Relaxed surfaces of Ba4Pt4Zn2CdIn (P222)

Miller indices refer to the conventional cell with roughly a = 6.4 Å, b = 6.4 Å, c = 7.7 Å. A slab's termination, or an adsorbate's site, needn't be the most stable one. Unless it was free, the lattice is the bulk crystal's, which may come from another functional.

A (001) slab (8 Ba, 2 Cd, 2 In, 8 Pt and 4 Zn atoms), relaxed in r2SCAN:
24
Lattice="6.4049 0 0 0 6.5375 0 0 0 28.5906" pbc="T T F"
Ba 1.593 1.549 7.843
Ba 4.812 4.988 7.843
Pt 4.78 1.485 9.12
Pt 1.625 5.052 9.12
Zn 0 0 10.5
Zn 3.202 0 10.505
Cd 0 3.269 10.463
In 3.202 3.269 10.457
Pt 1.628 1.532 11.966
Pt 4.777 5.005 11.966
Ba 4.809 1.601 13.072
Ba 1.595 4.936 13.072
Ba 1.595 1.601 15.518
Ba 4.809 4.936 15.518
Pt 4.777 1.532 16.625
Pt 1.628 5.005 16.625
Zn 0 0 18.091
Zn 3.202 0 18.085
Cd 0 3.269 18.128
In 3.202 3.269 18.133
Pt 1.625 1.485 19.47
Pt 4.78 5.052 19.47
Ba 4.812 1.549 20.748
Ba 1.593 4.988 20.748

A (001) slab with Cd4 beyond the crystal's formula (4 Ba, 5 Cd, 1 In, 4 Pt and 2 Zn atoms), relaxed in r2SCAN:
16
Lattice="6.4049 0 0 0 6.5375 0 0 0 25.8118" pbc="T T F"
Cd 4.778 1.725 8.71
Cd 1.627 4.813 8.71
Ba 1.586 1.566 10.278
Ba 4.819 4.971 10.278
Pt 4.776 1.525 11.471
Pt 1.629 5.013 11.471
Zn 0 0 12.906
Zn 3.202 0 12.906
Cd 0 3.269 12.906
In 3.202 3.269 12.906
Pt 1.629 1.525 14.341
Pt 4.776 5.013 14.341
Ba 4.819 1.566 15.533
Ba 1.586 4.971 15.533
Cd 1.627 1.725 17.102
Cd 4.778 4.813 17.102
